Relaxed structures from a DFT study of these cases:
- tricarbonyl(2,3-dimethylbutadiene)ruthenium adsorbed on a full inhibitor layer of bis(dimethylamino)dimethylsilane (bound by SiMe2(NMe2)2 → SiC6H17N2* + ½ H2; 1.9 per nm²) on bare Ru(0001)
- the reaction Ru(dmbd)(CO)3 → Ru(dmbd)(CO)2* + CO* (Ru(dmbd)(CO)3 = tricarbonyl(2,3-dimethylbutadiene)ruthenium) at a full inhibitor layer of bis(dimethylamino)dimethylsilane (bound by SiMe2(NMe2)2 → SiC6H17N2* + ½ H2; 1.9 per nm²) on bare Ru(0001)
- the reaction Ru(dmbd)(CO)3 → C9H9O3Ru* + H* (by C-H scission; Ru(dmbd)(CO)3 = tricarbonyl(2,3-dimethylbutadiene)ruthenium) at a full inhibitor layer of bis(dimethylamino)dimethylsilane (bound by SiMe2(NMe2)2 → SiC6H17N2* + ½ H2; 1.9 per nm²) on bare Ru(0001)
- the reaction [C6H17N2Si]* + Ru(dmbd)(CO)3 → [C6H17N2Si]Ru(dmbd)(CO)2* + CO (Ru(dmbd)(CO)3 = tricarbonyl(2,3-dimethylbutadiene)ruthenium) at a full inhibitor layer of bis(dimethylamino)dimethylsilane (bound by SiMe2(NMe2)2 → SiC6H17N2* + ½ H2; 1.9 per nm²) on bare Ru(0001)
- tricarbonyl(2,3-dimethylbutadiene)ruthenium adsorbed on a full inhibitor layer of bis(dimethylamino)dimethylsilane (bound by SiMe2(NMe2)2 → SiC6H17N2* + ½ H2; 1.9 per nm²), less one molecule per cell, on bare Ru(0001)
- the reaction Ru(dmbd)(CO)3 → Ru(dmbd)(CO)2* + CO* (Ru(dmbd)(CO)3 = tricarbonyl(2,3-dimethylbutadiene)ruthenium) at a full inhibitor layer of bis(dimethylamino)dimethylsilane (bound by SiMe2(NMe2)2 → SiC6H17N2* + ½ H2; 1.9 per nm²), less one molecule per cell, on bare Ru(0001)

They can include metastable forms and reference structures, such as a clean host or a free molecule. Learned potentials proposed many of the starting structures, and made any amorphous part.

A slab (C27H61N6O3Ru101Si3), relaxed in r2SCAN+rVV10 with the first 50 atoms held:
201
Lattice="13.485 0 0 -6.7425 11.6784 0 0 0 30" pbc="T T F"
Ru 0 1.557 6
Ru 2.697 1.557 6
Ru 5.394 1.557 6
Ru 8.091 1.557 6
Ru 10.788 1.557 6
Ru -1.349 3.893 6
Ru 1.348 3.893 6
Ru 4.045 3.893 6
Ru 6.742 3.893 6
Ru 9.439 3.893 6
Ru -2.697 6.229 6
Ru 0 6.229 6
Ru 2.697 6.229 6
Ru 5.394 6.229 6
Ru 8.091 6.229 6
Ru -4.046 8.564 6
Ru -1.349 8.564 6
Ru 1.348 8.564 6
Ru 4.045 8.564 6
Ru 6.742 8.564 6
Ru -5.394 10.9 6
Ru -2.697 10.9 6
Ru 0 10.9 6
Ru 2.697 10.9 6
Ru 5.394 10.9 6
Ru 1.348 0.779 8.126
Ru 4.045 0.779 8.126
Ru 6.742 0.779 8.126
Ru 9.439 0.779 8.126
Ru 12.136 0.779 8.126
Ru 0 3.114 8.126
Ru 2.697 3.114 8.126
Ru 5.394 3.114 8.126
Ru 8.091 3.114 8.126
Ru 10.788 3.114 8.126
Ru -1.349 5.45 8.126
Ru 1.348 5.45 8.126
Ru 4.045 5.45 8.126
Ru 6.742 5.45 8.126
Ru 9.439 5.45 8.126
Ru -2.697 7.786 8.126
Ru 0 7.786 8.126
Ru 2.697 7.786 8.126
Ru 5.394 7.786 8.126
Ru 8.091 7.786 8.126
Ru -4.046 10.121 8.126
Ru -1.349 10.121 8.126
Ru 1.348 10.121 8.126
Ru 4.045 10.121 8.126
Ru 6.742 10.121 8.126
Ru 2.699 1.546 10.24
Ru 5.388 1.555 10.245
Ru 8.095 1.565 10.245
Ru -1.36 3.893 10.217
Ru 1.346 3.897 10.239
Ru 4.061 3.89 10.24
Ru 9.445 3.897 10.233
Ru 2.698 6.228 10.241
Ru 1.353 8.55 10.22
Ru 6.742 8.557 10.244
Ru -2.703 10.897 10.223
Ru -0.014 10.897 10.234
Ru 2.697 10.895 10.244
Ru -0.01 1.547 10.253
Ru 10.791 1.553 10.274
Ru 6.726 3.896 10.269
Ru -2.694 6.24 10.255
Ru 0 6.242 10.259
Ru 5.407 6.216 10.272
Ru 8.079 6.214 10.26
Ru -4.041 8.578 10.255
Ru -1.338 8.563 10.25
Ru 4.037 8.579 10.257
Ru -5.383 10.899 10.259
Ru 5.374 10.903 10.299
Ru 2.681 3.117 12.243
Ru 4.03 0.706 12.26
Ru 1.362 0.8 12.288
Ru 6.713 0.766 12.253
Ru 9.426 0.82 12.323
Ru 0 3.134 12.266
Ru 8.117 3.12 12.264
Ru 10.822 3.14 12.336
Ru 1.403 5.442 12.331
Ru 4.027 5.413 12.32
Ru 9.451 5.458 12.27
Ru -2.68 7.808 12.294
Ru 2.7 7.777 12.347
Ru 5.417 7.78 12.306
Ru 8.124 7.778 12.277
Ru -1.367 10.122 12.294
Ru 6.769 10.107 12.275
Ru 12.17 0.806 12.386
Ru 5.362 3.026 12.354
Ru -1.402 5.448 12.373
Ru 6.761 5.4 12.4
Ru 0.035 7.881 12.436
Ru -4.075 10.083 12.403
Ru 4.02 10.126 12.434
Ru 1.264 10.164 12.357
C 0.002 6.323 13.666
C 3.974 8.62 13.884
C -1.451 3.709 14.031
H -0.279 3.708 14.037
C 1.989 10.978 14.026
H 8.073 8.224 14.134
C -5.191 9.358 14.101
H 7.235 9.776 14.185
H 1.08 0.188 14.302
H 8.064 3.301 14.381
H -1.651 4.722 14.436
O 5.035 8.167 14.402
O 8.92 0.444 14.462
H 3.652 1.143 14.544
H 1.043 1.975 14.539
H 3.02 2.816 14.533
C 3.897 5.299 14.455
H -2.559 7.947 14.507
N 5.145 2.657 14.597
N 12.633 1.029 14.658
N 6.847 5.029 14.708
H -3.677 6.572 14.679
Ru 2.194 9.114 14.652
H 5.823 0.681 14.803
H 2.929 4.922 14.801
O 0.122 6.058 14.843
H 3.963 6.328 14.8
C 0.605 1.028 14.859
H 7.109 1.87 14.891
C 3.799 2.161 14.941
H 8.924 4.748 14.914
C 7.995 4.185 15.037
H 5.812 10.624 15.024
H 4.286 11.477 15.08
C 6.084 1.678 15.177
Si 5.254 4.346 15.172
H 7.903 6.763 15.239
C -3.043 7.274 15.25
C 5.33 11.545 15.344
Si 11.95 2.535 15.442
H 6.145 6.888 15.423
H 9.525 2.176 15.496
C 7.004 6.239 15.544
H 0.992 3.957 15.589
H -2.254 10.45 15.576
H -2.229 6.694 15.691
H 0.876 0.86 15.907
H 1.969 6.467 15.921
H 3.661 2.104 16.031
Si -4.798 9.379 15.969
H 7.943 3.817 16.071
C 10.297 2.304 16.243
C 2.296 7.459 16.188
N -3.743 8.033 16.249
H -0.828 8.451 16.185
H 6.011 1.667 16.272
H 6.313 8.703 16.295
H 5.442 11.634 16.437
C 3.071 9.998 16.467
H -0.172 10.744 16.493
H 3.315 11.046 16.481
C 0.793 3.655 16.616
H 7.122 5.967 16.6
H 3.307 7.535 16.572
C 1.296 8.377 16.585
N -4.039 10.785 16.642
C -2.592 10.79 16.562
H 4.53 0.123 16.72
N -0.5 3.014 16.748
C 1.707 9.73 16.718
H 7.943 0.121 16.843
H 10.102 3.21 16.823
H 3.866 9.34 16.803
H 10.241 1.452 16.922
H -0.262 6.937 16.889
C -0.124 8.013 16.892
C 7.09 9.13 16.928
H 1.604 2.99 16.953
C 5.207 4.269 17.057
C 0.752 10.83 17.059
H 0.838 4.567 17.225
H -2.135 10.142 17.325
H 6.684 10.053 17.34
H 4.359 3.661 17.384
H 6.105 3.859 17.526
H 5.044 5.269 17.464
C -3.616 7.518 17.599
H 2.62 0.835 17.828
H 9.289 6.595 17.758
H -2.57 7.298 17.834
H 7.254 8.449 17.767
C -4.487 11.477 17.834
H -0.372 8.405 17.885
H -5.573 11.515 17.894
C -0.749 2.673 18.136
H 0.495 10.801 18.124
H 11.776 2.177 18.264
H -3.967 8.256 18.325
H 0.032 2.005 18.528
H -0.746 3.574 18.764
H -4.114 11.012 18.761

A slab (C18H51N6Ru100Si3), relaxed in r2SCAN+rVV10 with the first 50 atoms held:
178
Lattice="13.485 0 0 -6.7425 11.6784 0 0 0 25" pbc="T T F"
Ru 0 1.557 6
Ru 2.697 1.557 6
Ru 5.394 1.557 6
Ru 8.091 1.557 6
Ru 10.788 1.557 6
Ru -1.349 3.893 6
Ru 1.348 3.893 6
Ru 4.045 3.893 6
Ru 6.742 3.893 6
Ru 9.439 3.893 6
Ru -2.697 6.229 6
Ru 0 6.229 6
Ru 2.697 6.229 6
Ru 5.394 6.229 6
Ru 8.091 6.229 6
Ru -4.046 8.564 6
Ru -1.349 8.564 6
Ru 1.348 8.564 6
Ru 4.045 8.564 6
Ru 6.742 8.564 6
Ru -5.394 10.9 6
Ru -2.697 10.9 6
Ru 0 10.9 6
Ru 2.697 10.9 6
Ru 5.394 10.9 6
Ru 1.348 0.779 8.126
Ru 4.045 0.779 8.126
Ru 6.742 0.779 8.126
Ru 9.439 0.779 8.126
Ru 12.136 0.779 8.126
Ru 0 3.114 8.126
Ru 2.697 3.114 8.126
Ru 5.394 3.114 8.126
Ru 8.091 3.114 8.126
Ru 10.788 3.114 8.126
Ru -1.349 5.45 8.126
Ru 1.348 5.45 8.126
Ru 4.045 5.45 8.126
Ru 6.742 5.45 8.126
Ru 9.439 5.45 8.126
Ru -2.697 7.786 8.126
Ru 0 7.786 8.126
Ru 2.697 7.786 8.126
Ru 5.394 7.786 8.126
Ru 8.091 7.786 8.126
Ru -4.046 10.121 8.126
Ru -1.349 10.121 8.126
Ru 1.348 10.121 8.126
Ru 4.045 10.121 8.126
Ru 6.742 10.121 8.126
Ru 2.695 1.546 10.249
Ru 5.398 1.558 10.25
Ru 8.091 1.56 10.243
Ru -1.362 3.885 10.212
Ru 1.35 3.894 10.234
Ru 4.058 3.893 10.242
Ru 2.701 6.23 10.244
Ru 5.399 6.227 10.243
Ru -1.346 8.573 10.245
Ru 1.345 8.564 10.25
Ru 6.74 8.56 10.248
Ru -2.691 10.903 10.233
Ru -0.007 1.547 10.26
Ru 10.793 1.554 10.265
Ru 6.733 3.896 10.277
Ru 9.434 3.891 10.253
Ru -2.704 6.222 10.258
Ru -0.012 6.229 10.264
Ru 8.08 6.216 10.272
Ru -4.035 8.577 10.256
Ru 4.043 8.573 10.258
Ru -5.38 10.896 10.256
Ru -0.001 10.896 10.252
Ru 2.701 10.902 10.253
Ru 5.392 10.905 10.281
Ru 2.677 3.087 12.25
Ru 4.037 0.734 12.284
Ru 6.766 0.741 12.285
Ru 1.371 0.792 12.294
Ru 9.41 0.78 12.295
Ru 0.014 3.132 12.287
Ru 8.132 3.109 12.289
Ru -1.371 5.441 12.322
Ru 3.975 5.441 12.307
Ru 9.421 5.436 12.295
Ru 1.345 5.498 12.285
Ru -2.651 7.771 12.292
Ru 0.012 7.798 12.297
Ru 2.67 7.815 12.292
Ru 5.355 7.805 12.286
Ru 8.14 7.784 12.291
Ru -1.335 10.122 12.3
Ru 1.346 10.119 12.31
Ru 4.015 10.113 12.308
Ru 6.749 10.105 12.299
Ru 12.14 0.77 12.407
Ru 5.373 3.066 12.359
Ru 10.794 3.123 12.358
Ru 6.709 5.458 12.396
Ru -4.058 10.095 12.389
C -1.401 3.702 14.007
H -0.251 3.484 14.096
C -5.007 9.317 14.144
H 8.372 8.166 14.162
H 7.42 9.689 14.294
H -1.453 4.749 14.401
C 3.409 5.232 14.381
H 4.932 7.271 14.438
H -2.464 7.942 14.518
H 4.231 1.054 14.625
N 5.259 2.913 14.603
H 2.589 4.524 14.585
H 0.745 0 14.701
N 12.309 0.907 14.736
H 3.175 2.472 14.742
N 6.331 5.674 14.692
H 6.564 1.271 14.796
H 0.769 1.761 14.784
H 7.364 2.84 14.75
H 3.1 6.182 14.83
H 6.611 7.766 14.798
H 9.283 1.732 14.956
H -2.935 6.302 15.038
C 5.84 7.035 15.019
H -1.82 10.182 14.958
H 5.353 10.502 15.01
H 3.837 11.397 15.04
C 0.247 0.869 15.141
C 4.138 2.062 15.056
C 6.493 2.313 15.136
Si 4.955 4.599 15.125
H 8.116 4.601 15.066
Si 11.603 2.488 15.324
H 8.224 6.333 15.34
C -2.628 7.297 15.4
C 4.882 11.428 15.352
C 7.579 5.46 15.46
C 9.828 2.193 15.784
H 0.236 4.384 15.908
H -1.64 7.202 15.878
Si -4.378 9.397 15.944
H 9.364 3.157 16.008
C -1.928 10.507 16
H 4.146 1.954 16.148
H 5.573 7.131 16.082
H -1.352 11.43 16.111
H 0.351 0.819 16.233
H 6.508 2.321 16.237
N -3.616 7.874 16.277
N -3.33 10.742 16.323
H 7.379 5.324 16.531
H 4.938 11.468 16.45
H -1.464 9.744 16.646
H 9.721 1.558 16.666
N -1.077 2.982 16.785
C 0.123 3.796 16.818
H 1.036 3.19 16.948
H 7.028 10.383 16.901
C 4.864 4.554 17.01
H 7.003 8.627 16.988
C 7.641 9.505 17.106
H 3.924 4.077 17.304
H 4.836 5.566 17.423
H 9.679 6.094 17.373
H 5.677 4.018 17.506
C -3.675 7.173 17.542
C -3.461 11.346 17.641
H 3.932 0.547 17.708
H 0.078 4.499 17.66
H -4.484 11.676 17.822
H 11.308 1.7 18.045
C -1.263 2.292 18.047
H -2.751 7.298 18.127
H 8.973 7.518 18.147
H 7.944 9.556 18.153
H -0.423 1.615 18.276
H -3.166 10.672 18.464
H -1.331 3.011 18.875

A slab (C18H51N6Ru100Si3), relaxed in r2SCAN+rVV10 with the first 50 atoms held:
178
Lattice="13.485 0 0 -6.7425 11.6784 0 0 0 25" pbc="T T F"
Ru 0 1.557 6
Ru 2.697 1.557 6
Ru 5.394 1.557 6
Ru 8.091 1.557 6
Ru 10.788 1.557 6
Ru -1.349 3.893 6
Ru 1.348 3.893 6
Ru 4.045 3.893 6
Ru 6.742 3.893 6
Ru 9.439 3.893 6
Ru -2.697 6.229 6
Ru 0 6.229 6
Ru 2.697 6.229 6
Ru 5.394 6.229 6
Ru 8.091 6.229 6
Ru -4.046 8.564 6
Ru -1.349 8.564 6
Ru 1.348 8.564 6
Ru 4.045 8.564 6
Ru 6.742 8.564 6
Ru -5.394 10.9 6
Ru -2.697 10.9 6
Ru 0 10.9 6
Ru 2.697 10.9 6
Ru 5.394 10.9 6
Ru 1.348 0.779 8.126
Ru 4.045 0.779 8.126
Ru 6.742 0.779 8.126
Ru 9.439 0.779 8.126
Ru 12.136 0.779 8.126
Ru 0 3.114 8.126
Ru 2.697 3.114 8.126
Ru 5.394 3.114 8.126
Ru 8.091 3.114 8.126
Ru 10.788 3.114 8.126
Ru -1.349 5.45 8.126
Ru 1.348 5.45 8.126
Ru 4.045 5.45 8.126
Ru 6.742 5.45 8.126
Ru 9.439 5.45 8.126
Ru -2.697 7.786 8.126
Ru 0 7.786 8.126
Ru 2.697 7.786 8.126
Ru 5.394 7.786 8.126
Ru 8.091 7.786 8.126
Ru -4.046 10.121 8.126
Ru -1.349 10.121 8.126
Ru 1.348 10.121 8.126
Ru 4.045 10.121 8.126
Ru 6.742 10.121 8.126
Ru 8.09 1.549 10.24
Ru 2.692 1.557 10.245
Ru 9.447 3.892 10.249
Ru -2.697 6.228 10.246
Ru -4.043 8.568 10.247
Ru -1.349 8.575 10.241
Ru 1.337 8.577 10.244
Ru 4.053 8.56 10.246
Ru 6.746 8.573 10.247
Ru -5.396 10.903 10.249
Ru -0.007 10.904 10.229
Ru -0.012 1.557 10.281
Ru 5.396 1.56 10.253
Ru 10.801 1.553 10.259
Ru -1.344 3.88 10.252
Ru 1.348 3.887 10.253
Ru 4.063 3.89 10.263
Ru 6.734 3.902 10.266
Ru -0.001 6.228 10.251
Ru 2.705 6.214 10.252
Ru 5.4 6.218 10.254
Ru 8.09 6.23 10.257
Ru -2.695 10.901 10.254
Ru 2.683 10.898 10.252
Ru 5.396 10.907 10.278
Ru 6.759 0.725 12.281
Ru 1.388 0.759 12.293
Ru 4.036 0.753 12.292
Ru 9.404 0.787 12.283
Ru 2.699 3.092 12.271
Ru 8.111 3.103 12.261
Ru -1.356 5.485 12.272
Ru 1.348 5.458 12.269
Ru 9.452 5.48 12.284
Ru -2.699 7.789 12.294
Ru -0.047 7.777 12.294
Ru 2.664 7.786 12.276
Ru 5.419 7.81 12.275
Ru 8.133 7.833 12.28
Ru -4.039 10.129 12.309
Ru -1.355 10.126 12.296
Ru 4.036 10.096 12.296
Ru 6.769 10.112 12.298
Ru 12.124 0.762 12.404
Ru 0.034 3.134 12.389
Ru 5.423 3.081 12.37
Ru 10.756 3.143 12.351
Ru 4.024 5.448 12.36
Ru 6.782 5.49 12.378
Ru 1.367 10.091 12.385
H 2.597 8.104 14.146
C 2.408 9.248 14.068
H 3.427 9.67 14.272
H 7.745 2.856 14.512
C 10.589 3.354 14.489
C 3.894 5.44 14.52
H 5.556 7.498 14.487
H 9.816 0.66 14.598
N 5.639 3.022 14.626
H 0.246 7.339 14.623
N 11.965 0.774 14.726
N 0.033 3.297 14.68
H -0.905 5.217 14.708
H 0.865 5.234 14.674
N 6.797 5.763 14.654
H 7.305 7.815 14.662
H 4.622 1.187 14.816
H 6.897 1.328 14.756
H 10.58 4.403 14.799
H 1.487 1.764 14.883
H 3.6 2.613 14.899
H 9.679 2.894 14.881
H 3.031 4.868 14.864
H 8.853 6.144 14.87
H 3.746 6.447 14.921
H 0.486 0.117 14.986
C 6.901 2.39 15.032
C 6.481 7.167 14.985
H 6.018 10.53 14.995
H 2.052 3.41 15.125
C -0.01 4.716 15.089
H -0.946 8.551 15.079
C 4.554 2.208 15.209
Si 12.015 2.5 15.204
H 8.395 4.472 15.201
Si 5.428 4.726 15.175
C 10.642 0.341 15.251
C 1.229 2.728 15.319
C 8.087 5.501 15.323
H -1.088 10.78 15.331
H 3.885 10.939 15.322
C 6.227 11.553 15.332
C -0.027 8.063 15.408
Si 1.401 9.234 15.672
H 4.288 8.701 15.878
H 7.067 2.468 16.117
H 6.344 7.3 16.069
H 0.024 4.823 16.182
H 10.461 0.732 16.258
H 4.616 2.175 16.306
H -0.252 7.481 16.308
C -0.674 10.949 16.33
H 1.11 2.642 16.408
H 8.023 5.734 16.394
N 0.756 10.689 16.36
H 6.187 11.58 16.429
H 5.88 0.313 16.593
C 3.895 8.531 16.879
N 2.457 8.565 16.882
H -1.231 10.326 17.048
C -1.452 2.546 17.099
C 5.514 4.66 17.06
H 4.264 7.552 17.218
H 8.151 0.77 17.331
H -1.113 3.525 17.448
H 11.021 2.419 17.49
H 6.329 4.052 17.459
H 4.577 4.268 17.464
H 5.633 5.666 17.47
H 4.335 9.292 17.549
C 1.404 11.358 17.468
H -0.818 1.795 17.577
H 2.437 11.027 17.569
C 1.911 8.284 18.193
H 0.825 8.391 18.192
H 0.896 11.154 18.424
H 2.15 7.259 18.511
H 2.31 8.966 18.96

A slab (C27H61N6O3Ru101Si3), relaxed in r2SCAN+rVV10 with the first 50 atoms held:
201
Lattice="13.485 0 0 -6.7425 11.6784 0 0 0 30" pbc="T T F"
Ru 0 1.557 6
Ru 2.697 1.557 6
Ru 5.394 1.557 6
Ru 8.091 1.557 6
Ru 10.788 1.557 6
Ru -1.349 3.893 6
Ru 1.348 3.893 6
Ru 4.045 3.893 6
Ru 6.742 3.893 6
Ru 9.439 3.893 6
Ru -2.697 6.229 6
Ru 0 6.229 6
Ru 2.697 6.229 6
Ru 5.394 6.229 6
Ru 8.091 6.229 6
Ru -4.046 8.564 6
Ru -1.349 8.564 6
Ru 1.348 8.564 6
Ru 4.045 8.564 6
Ru 6.742 8.564 6
Ru -5.394 10.9 6
Ru -2.697 10.9 6
Ru 0 10.9 6
Ru 2.697 10.9 6
Ru 5.394 10.9 6
Ru 1.348 0.779 8.126
Ru 4.045 0.779 8.126
Ru 6.742 0.779 8.126
Ru 9.439 0.779 8.126
Ru 12.136 0.779 8.126
Ru 0 3.114 8.126
Ru 2.697 3.114 8.126
Ru 5.394 3.114 8.126
Ru 8.091 3.114 8.126
Ru 10.788 3.114 8.126
Ru -1.349 5.45 8.126
Ru 1.348 5.45 8.126
Ru 4.045 5.45 8.126
Ru 6.742 5.45 8.126
Ru 9.439 5.45 8.126
Ru -2.697 7.786 8.126
Ru 0 7.786 8.126
Ru 2.697 7.786 8.126
Ru 5.394 7.786 8.126
Ru 8.091 7.786 8.126
Ru -4.046 10.121 8.126
Ru -1.349 10.121 8.126
Ru 1.348 10.121 8.126
Ru 4.045 10.121 8.126
Ru 6.742 10.121 8.126
Ru 8.092 1.546 10.242
Ru 2.691 1.56 10.24
Ru 5.398 1.554 10.242
Ru 6.736 3.891 10.25
Ru -2.7 6.242 10.248
Ru -0.008 6.234 10.25
Ru 2.707 6.214 10.25
Ru 5.396 6.217 10.24
Ru 8.096 6.226 10.245
Ru -4.041 8.556 10.248
Ru 4.051 8.559 10.241
Ru 6.74 8.579 10.238
Ru -2.695 10.894 10.248
Ru -0.011 1.567 10.277
Ru 10.8 1.552 10.253
Ru -1.341 3.881 10.257
Ru 1.349 3.888 10.252
Ru 4.064 3.888 10.255
Ru 9.451 3.893 10.251
Ru -1.367 8.558 10.255
Ru 1.336 8.577 10.256
Ru -5.395 10.904 10.252
Ru 0.001 10.895 10.255
Ru 2.689 10.897 10.253
Ru 5.4 10.913 10.269
Ru 6.757 0.732 12.279
Ru 1.385 0.766 12.286
Ru 4.035 0.753 12.279
Ru 9.409 0.789 12.285
Ru 2.703 3.088 12.265
Ru 8.114 3.111 12.254
Ru 10.762 3.144 12.333
Ru 4.023 5.44 12.339
Ru -1.337 5.492 12.275
Ru 1.342 5.473 12.266
Ru 6.772 5.461 12.341
Ru 9.443 5.473 12.278
Ru -0.02 7.775 12.287
Ru 2.665 7.78 12.28
Ru 5.433 7.798 12.265
Ru 8.069 7.8 12.276
Ru -1.331 10.132 12.296
Ru 4.047 10.088 12.296
Ru 6.75 10.127 12.288
Ru -4.056 10.188 12.318
Ru 12.13 0.784 12.392
Ru 5.417 3.067 12.35
Ru 0.038 3.152 12.399
Ru 1.405 10.083 12.408
Ru -2.669 7.787 12.568
H -4.156 8.59 13.283
H 2.735 8.109 14.145
C 2.62 9.262 14.072
H 3.709 9.598 14.165
H 5.455 7.365 14.395
H 7.713 2.864 14.466
C 10.61 3.424 14.452
C 3.838 5.366 14.49
H 9.827 0.825 14.581
N 5.602 2.96 14.579
N 6.736 5.665 14.568
H 7.21 7.723 14.577
H -1.756 9.207 14.611
N 11.976 0.85 14.69
H 6.915 1.309 14.658
N 0.058 3.326 14.704
H 10.62 4.486 14.717
H -0.858 5.255 14.75
H 0.906 5.262 14.701
H 4.614 1.104 14.75
H 1.547 1.82 14.841
H 2.98 4.758 14.779
H 8.768 6.114 14.829
C -2.304 8.273 14.762
H -0.368 10.668 14.817
H 3.572 2.514 14.875
H 9.692 2.998 14.866
H 3.659 6.352 14.932
C 6.394 7.059 14.889
H 6.045 10.613 14.929
H 0.498 0.212 14.994
C 6.882 2.359 14.968
H 0.387 7.609 15.043
H -3.915 10.479 15.033
H 8.372 4.415 15.074
Si 5.373 4.649 15.14
C 0.036 4.743 15.121
H -1.615 7.512 15.112
H 3.857 11.015 15.143
C 10.647 0.412 15.187
C 4.538 2.119 15.164
Si -1.469 2.563 15.202
C 8.023 5.421 15.242
C 6.232 11.626 15.302
C 1.215 2.706 15.383
H 2.03 3.424 15.393
H -5.343 9.532 15.598
C -3.42 8.485 15.693
C -4.266 9.667 15.674
H 4.878 9.008 15.816
Si 1.957 9.365 15.852
C -0.279 10.832 15.9
H 6.246 7.179 15.965
C 0.858 7.856 16.001
H 6.034 0.126 16.123
H 7.043 2.405 16.055
H 10.49 0.701 16.232
H 0.077 4.841 16.214
H 4.622 2.065 16.256
H 7.938 5.604 16.319
H 1.484 7.005 16.288
N 1.113 10.803 16.293
H 0.993 2.451 16.427
H -0.89 10.081 16.42
H 6.159 11.621 16.397
H -3.054 5.56 16.497
C -3.71 7.588 16.77
H 0.075 7.974 16.753
C 4.564 8.823 16.843
C 5.476 4.598 17.02
H -1.764 6.658 16.987
H 4.689 7.748 17.05
H 7.663 8.102 17.005
C 11.967 2.6 17.091
C -2.821 6.43 17.123
N 3.206 9.239 17.05
H 7.924 0.957 17.325
H 10.932 2.521 17.433
H 6.309 4.013 17.418
H 4.554 4.175 17.429
H 5.564 5.608 17.431
H -1.146 3.558 17.463
C 8.567 7.813 17.523
H 5.254 9.362 17.509
C 1.376 11.569 17.497
H -0.948 1.814 17.591
Ru -3.721 9.595 17.806
H 2.415 11.455 17.801
C -2.613 11.149 17.907
O 4.658 0.47 18.137
H -2.981 6.132 18.16
H 0.737 11.263 18.339
H 8.397 7.165 18.377
C 2.761 8.89 18.39
C -5.243 10.519 18.428
H 1.711 9.147 18.537
H 2.871 7.811 18.585
O -6.212 11.019 18.796
H 3.345 9.425 19.149
C -2.969 8.938 19.443
O -2.529 8.509 20.412
